Relaxed surfaces of Mg3NiO4 (Pm-3m)

Miller indices refer to the conventional cell with roughly a = 4.2 Å. A slab's termination, or an adsorbate's site, needn't be the most stable one. Unless it was free, the lattice is the bulk crystal's, which may come from another functional.

A (100) slab (18 Mg, 6 Ni and 24 O atoms), relaxed in r2SCAN+U with the first 16 atoms held:
48
Lattice="5.9407 0 0 0 5.9407 0 0 0 24.8217" pbc="T T F"
Ni 0 0 11.361
Mg 2.97 0 11.361
O 1.485 1.485 11.361
O 4.456 1.485 11.361
Mg 0 2.97 11.361
Ni 2.97 2.97 11.361
O 1.485 4.456 11.361
O 4.456 4.456 11.361
O 0 0 13.461
O 2.97 0 13.461
Mg 1.485 1.485 13.461
Mg 4.456 1.485 13.461
O 0 2.97 13.461
O 2.97 2.97 13.461
Mg 1.485 4.456 13.461
Mg 4.456 4.456 13.461
Ni 0 0 7.206
Mg 2.97 0 7.177
O 1.485 1.485 7.162
O 4.456 1.485 7.162
Mg 0 2.97 7.177
Ni 2.97 2.97 7.206
O 1.485 4.456 7.162
O 4.456 4.456 7.162
O 0 0 9.268
O 2.97 0 9.271
Mg 1.485 1.485 9.26
Mg 4.456 1.485 9.26
O 0 2.97 9.271
O 2.97 2.97 9.268
Mg 1.485 4.456 9.26
Mg 4.456 4.456 9.26
Ni 0 0 15.572
Mg 2.97 0 15.553
O 1.485 1.485 15.551
O 4.456 1.485 15.551
Mg 0 2.97 15.553
Ni 2.97 2.97 15.572
O 1.485 4.456 15.551
O 4.456 4.456 15.551
Mg 1.485 1.485 17.616
Mg 4.456 1.485 17.616
Mg 1.485 4.456 17.616
Mg 4.456 4.456 17.616
O 0 0 17.69
O 2.97 0 17.663
O 0 2.97 17.663
O 2.97 2.97 17.69
